Relaxed structures: Cmcm CaPtO3(001) on Fm-3m ScN(100)

4 cells of CaPtO3(001) on 6 of ScN(100), with [100] along [011]; the film is strained by +1.4% and −3.0% in the plane and +1.0% along its normal. The learned potential PET-MAD placed the film on the substrate, for up to three pairs of terminations. DFT then relaxed up to 6 Å on each side of the interface, with the rest of the substrate held and the rest of the film rigid, and the same atoms of each slab alone.

The interface (24 Ca, 60 N, 72 O, 24 Pt and 60 Sc atoms), relaxed in r2SCAN+rVV10:
240
Lattice="-6.3688 0 0 -3.1844 -9.5532 0 0 0 60.48" pbc="T T F"
N -6.369 -6.37 7.935
N -3.184 -6.37 7.935
N -6.369 -3.186 7.935
N -3.184 -3.186 7.935
N -6.369 -0.002 7.935
N -3.184 -0.002 7.935
Sc -7.961 -7.963 7.963
Sc -4.777 -7.963 7.963
Sc -4.777 -4.778 7.963
Sc -1.592 -4.778 7.963
Sc -4.777 -1.594 7.963
Sc -1.592 -1.594 7.963
N -7.962 -7.962 10.12
N -4.778 -7.962 10.12
Sc -6.366 -6.369 10.136
Sc -3.182 -6.369 10.136
N -4.778 -4.778 10.12
N -1.594 -4.778 10.12
Sc -6.366 -3.184 10.136
Sc -3.182 -3.184 10.136
N -4.778 -1.593 10.12
N -1.594 -1.593 10.12
Sc -6.366 0 10.136
Sc -3.182 0 10.136
Sc -7.961 -7.961 12.355
Sc -4.777 -7.961 12.355
N -6.369 -6.369 12.355
N -3.184 -6.369 12.355
Sc -4.777 -4.777 12.355
Sc -1.592 -4.777 12.355
N -6.369 -3.184 12.355
N -3.184 -3.184 12.355
Sc -4.777 -1.592 12.355
Sc -1.592 -1.592 12.355
N -3.184 0 12.355
N 0 0 12.355
N -7.961 -7.961 14.607
N -4.777 -7.961 14.607
Sc -6.369 -6.369 14.607
Sc -3.184 -6.369 14.607
N -4.777 -4.777 14.607
N -1.592 -4.777 14.607
Sc -6.369 -3.184 14.607
Sc -3.184 -3.184 14.607
N -4.777 -1.592 14.607
N -1.592 -1.592 14.607
Sc -3.184 0 14.607
Sc 0 0 14.607
Sc -7.961 -7.961 16.858
Sc -4.777 -7.961 16.858
N -6.369 -6.369 16.858
N -3.184 -6.369 16.858
Sc -4.777 -4.777 16.858
Sc -1.592 -4.777 16.858
N -6.369 -3.184 16.858
N -3.184 -3.184 16.858
Sc -4.777 -1.592 16.858
Sc -1.592 -1.592 16.858
N -3.184 0 16.858
N 0 0 16.858
N -7.961 -7.961 19.11
N -4.777 -7.961 19.11
Sc -6.369 -6.369 19.11
Sc -3.184 -6.369 19.11
N -4.777 -4.777 19.11
N -1.592 -4.777 19.11
Sc -6.369 -3.184 19.11
Sc -3.184 -3.184 19.11
N -4.777 -1.592 19.11
N -1.592 -1.592 19.11
Sc -3.184 0 19.11
Sc 0 0 19.11
Sc -7.961 -7.961 21.362
Sc -4.777 -7.961 21.362
N -6.369 -6.369 21.362
N -3.184 -6.369 21.362
Sc -4.777 -4.777 21.362
Sc -1.592 -4.777 21.362
N -6.369 -3.184 21.362
N -3.184 -3.184 21.362
Sc -4.777 -1.592 21.362
Sc -1.592 -1.592 21.362
N -3.184 0 21.362
N 0 0 21.362
Sc -6.364 -9.536 23.616
Sc -3.183 -9.54 23.599
N -7.961 -7.956 23.597
N -4.775 -7.955 23.603
Sc -6.369 -6.377 23.606
Sc -3.186 -6.383 23.63
N -7.96 -4.784 23.611
N -4.782 -4.785 23.584
Sc -6.37 -3.188 23.615
Sc -3.185 -3.191 23.591
N -4.779 -1.592 23.587
N -1.587 -1.593 23.575
N -9.541 -9.546 25.849
N -6.36 -9.545 25.8
Sc -4.784 -4.806 25.849
N -6.377 -3.197 25.817
N -3.188 -3.184 25.813
Sc -4.752 -1.561 25.81
Sc -1.603 -1.573 25.82
Sc -7.941 -7.955 25.918
Sc -4.789 -7.968 25.92
N -6.381 -6.383 25.915
N -3.18 -6.365 25.852
Sc -1.603 -4.803 25.858
Sc -3.226 -3.141 27.896
N -1.562 -1.656 27.934
N -4.814 -4.723 27.961
Sc -6.365 -3.17 28.003
N -4.778 -1.601 27.998
Sc -6.318 -0.057 27.95
N -7.979 -7.974 28.118
N -4.757 -7.992 28.146
Sc -6.371 -6.364 28.121
N -1.606 -4.725 28.168
Sc -3.211 -6.311 28.279
Sc -3.135 -0.081 28.397
O -3.618 -5.895 30.284
O -2.486 -0.474 30.306
Ca -4.086 -8.394 30.588
Ca -2.381 -3.977 30.661
O -3.933 -2.578 31.738
O -7.205 -2.545 31.665
O -5.499 -7.359 31.904
O -8.707 -7.424 31.989
Pt -2.408 -1.307 32.112
Pt -3.896 -6.177 32.249
Pt -5.553 -1.412 32.157
Pt -7.065 -6.202 32.29
O -5.529 -4.943 32.509
O -0.761 -0.142 32.517
O -2.296 -4.966 32.648
O -4.013 -0.193 32.607
Ca -8.786 -8.612 34.025
Ca -5.583 -8.616 34.034
Ca -7.156 -3.762 34.01
Ca -3.966 -3.767 34.018
O -2.373 -2.153 33.998
O -7.198 -7.01 34.13
O -4.023 -6.944 34.094
O -5.579 -2.173 34.06
O -5.591 -4.932 35.548
O -2.399 -4.927 35.571
O -3.993 -0.156 35.573
O -0.808 -0.158 35.559
Pt -7.179 -6.169 35.911
Pt -3.995 -6.171 35.914
Pt -5.584 -1.39 35.904
Pt -2.398 -1.4 35.892
O -8.77 -7.417 36.243
O -5.586 -7.417 36.243
O -7.178 -2.64 36.243
O -3.994 -2.64 36.243
Ca -7.178 -8.543 37.756
Ca -3.994 -8.543 37.756
O -7.178 -5.391 37.756
O -3.993 -5.391 37.756
Ca -5.586 -3.766 37.756
Ca -2.401 -3.766 37.756
O -5.586 -0.614 37.756
O -2.401 -0.614 37.756
O -8.77 -7.417 39.27
O -5.586 -7.417 39.27
O -7.178 -2.64 39.27
O -3.994 -2.64 39.27
Pt -7.178 -6.169 39.614
Pt -3.994 -6.169 39.614
Pt -5.586 -1.392 39.614
Pt -2.402 -1.392 39.614
O -5.586 -4.921 39.958
O -2.402 -4.921 39.958
O -3.994 -0.144 39.958
O -0.809 -0.144 39.958
Ca -8.77 -8.571 41.472
Ca -5.586 -8.571 41.472
O -7.177 -6.946 41.471
O -3.993 -6.946 41.471
Ca -7.178 -3.794 41.472
Ca -3.994 -3.794 41.472
O -5.585 -2.17 41.471
O -2.401 -2.17 41.471
O -5.586 -4.921 42.985
O -2.401 -4.921 42.985
O -3.994 -0.144 42.985
O -0.809 -0.144 42.985
Pt -7.178 -6.169 43.329
Pt -3.994 -6.169 43.329
Pt -5.586 -1.392 43.329
Pt -2.401 -1.392 43.329
O -8.77 -7.417 43.673
O -5.586 -7.417 43.673
O -7.178 -2.64 43.673
O -3.994 -2.64 43.673
Ca -7.178 -8.543 45.187
Ca -3.994 -8.543 45.187
O -7.178 -5.391 45.187
O -3.993 -5.391 45.187
Ca -5.586 -3.766 45.187
Ca -2.401 -3.766 45.187
O -5.586 -0.614 45.187
O -2.401 -0.614 45.187
O -8.77 -7.417 46.7
O -5.586 -7.417 46.7
O -7.178 -2.64 46.7
O -3.994 -2.64 46.7
Pt -7.178 -6.169 47.045
Pt -3.994 -6.169 47.045
Pt -5.586 -1.392 47.045
Pt -2.402 -1.392 47.045
O -5.584 -4.928 47.385
O -2.405 -4.925 47.375
O -3.992 -0.152 47.385
O -0.812 -0.149 47.375
Ca -8.751 -8.601 48.903
Ca -5.598 -8.578 48.945
O -3.99 -6.981 48.864
O -7.19 -6.93 48.879
Ca -7.159 -3.825 48.903
Ca -4.005 -3.802 48.945
O -5.598 -2.153 48.879
O -2.398 -2.205 48.864
O -2.396 -4.966 50.397
O -0.804 -0.19 50.397
O -5.522 -4.94 50.45
O -3.93 -0.164 50.45
Pt -3.953 -6.223 50.713
Pt -2.361 -1.446 50.713
Pt -7.139 -6.15 50.769
Pt -5.547 -1.373 50.769
O -8.726 -7.388 51.055
O -5.589 -7.413 51.071
O -7.134 -2.611 51.055
O -3.997 -2.636 51.071
Ca -7.433 -8.529 52.43
Ca -5.841 -3.753 52.43
O -6.973 -5.71 52.681
O -5.381 -0.933 52.681

The strained slab of Cmcm CaPtO3(001) alone (24 Ca, 72 O and 24 Pt atoms), relaxed in r2SCAN+rVV10:
120
Lattice="-6.3688 0 0 -3.1844 -9.5532 0 0 0 35.84" pbc="T T F"
O -3.753 -5.709 6.729
O -2.161 -0.933 6.729
Ca -4.168 -8.571 6.985
Ca -2.576 -3.794 6.985
O -8.756 -7.435 8.318
O -5.515 -7.405 8.303
O -7.163 -2.659 8.318
O -3.923 -2.629 8.303
Pt -3.934 -6.175 8.618
Pt -2.342 -1.398 8.619
Pt -7.111 -6.234 8.685
Pt -5.518 -1.458 8.685
O -5.559 -4.987 8.96
O -2.324 -4.965 8.969
O -3.967 -0.21 8.96
O -0.732 -0.188 8.969
Ca -8.774 -8.6 10.443
Ca -7.182 -3.823 10.443
Ca -5.564 -8.625 10.474
O -7.178 -7.018 10.533
O -4 -6.972 10.511
Ca -3.972 -3.848 10.474
O -5.585 -2.241 10.533
O -2.408 -2.195 10.511
O -5.584 -4.965 11.995
O -2.393 -4.965 11.997
O -3.992 -0.188 11.995
O -0.801 -0.189 11.997
Pt -7.171 -6.198 12.348
Pt -3.988 -6.209 12.35
Pt -5.579 -1.422 12.348
Pt -2.396 -1.433 12.35
O -8.764 -7.447 12.687
O -5.579 -7.447 12.687
O -7.171 -2.67 12.687
O -3.987 -2.67 12.687
Ca -7.171 -8.573 14.2
Ca -3.987 -8.573 14.2
O -7.171 -5.421 14.2
O -3.987 -5.421 14.2
Ca -5.579 -3.796 14.2
Ca -2.395 -3.796 14.2
O -5.579 -0.644 14.2
O -2.395 -0.644 14.2
O -8.764 -7.446 15.714
O -5.579 -7.446 15.714
O -7.171 -2.67 15.714
O -3.987 -2.67 15.714
Pt -7.172 -6.199 16.058
Pt -3.987 -6.199 16.058
Pt -5.58 -1.422 16.058
Pt -2.395 -1.422 16.058
O -5.58 -4.951 16.402
O -2.395 -4.951 16.402
O -3.987 -0.174 16.402
O -0.803 -0.174 16.402
Ca -8.764 -8.601 17.916
Ca -5.579 -8.601 17.916
O -7.171 -6.976 17.915
O -3.987 -6.976 17.915
Ca -7.171 -3.824 17.916
Ca -3.987 -3.824 17.916
O -5.579 -2.2 17.915
O -2.394 -2.2 17.915
O -5.579 -4.951 19.429
O -2.395 -4.951 19.429
O -3.987 -0.174 19.429
O -0.803 -0.174 19.429
Pt -7.172 -6.199 19.773
Pt -3.987 -6.199 19.773
Pt -5.579 -1.422 19.773
Pt -2.395 -1.422 19.773
O -8.764 -7.447 20.117
O -5.579 -7.447 20.117
O -7.171 -2.67 20.117
O -3.987 -2.67 20.117
Ca -7.171 -8.573 21.631
Ca -3.987 -8.573 21.631
O -7.171 -5.421 21.631
O -3.987 -5.421 21.631
Ca -5.579 -3.796 21.631
Ca -2.395 -3.796 21.631
O -5.579 -0.644 21.631
O -2.395 -0.644 21.631
O -8.764 -7.446 23.144
O -5.579 -7.446 23.144
O -7.171 -2.67 23.144
O -3.987 -2.67 23.144
Pt -7.172 -6.199 23.489
Pt -3.987 -6.199 23.489
Pt -5.58 -1.422 23.489
Pt -2.395 -1.422 23.489
O -5.577 -4.958 23.829
O -2.398 -4.955 23.819
O -3.985 -0.182 23.829
O -0.806 -0.178 23.819
Ca -8.745 -8.631 25.347
O -7.184 -6.96 25.323
O -3.984 -7.011 25.308
Ca -7.152 -3.855 25.347
O -5.591 -2.183 25.323
O -2.391 -2.235 25.308
Ca -5.591 -8.608 25.39
Ca -3.999 -3.831 25.39
O -2.389 -4.996 26.841
O -0.797 -0.22 26.841
O -5.516 -4.97 26.894
O -3.923 -0.194 26.894
Pt -3.947 -6.253 27.157
Pt -7.133 -6.18 27.213
Pt -2.355 -1.476 27.157
Pt -5.54 -1.403 27.213
O -8.72 -7.418 27.499
O -5.583 -7.443 27.515
O -3.991 -2.666 27.515
O -7.128 -2.641 27.499
Ca -7.427 -8.559 28.874
Ca -5.835 -3.782 28.874
O -6.967 -5.74 29.125
O -5.374 -0.963 29.125
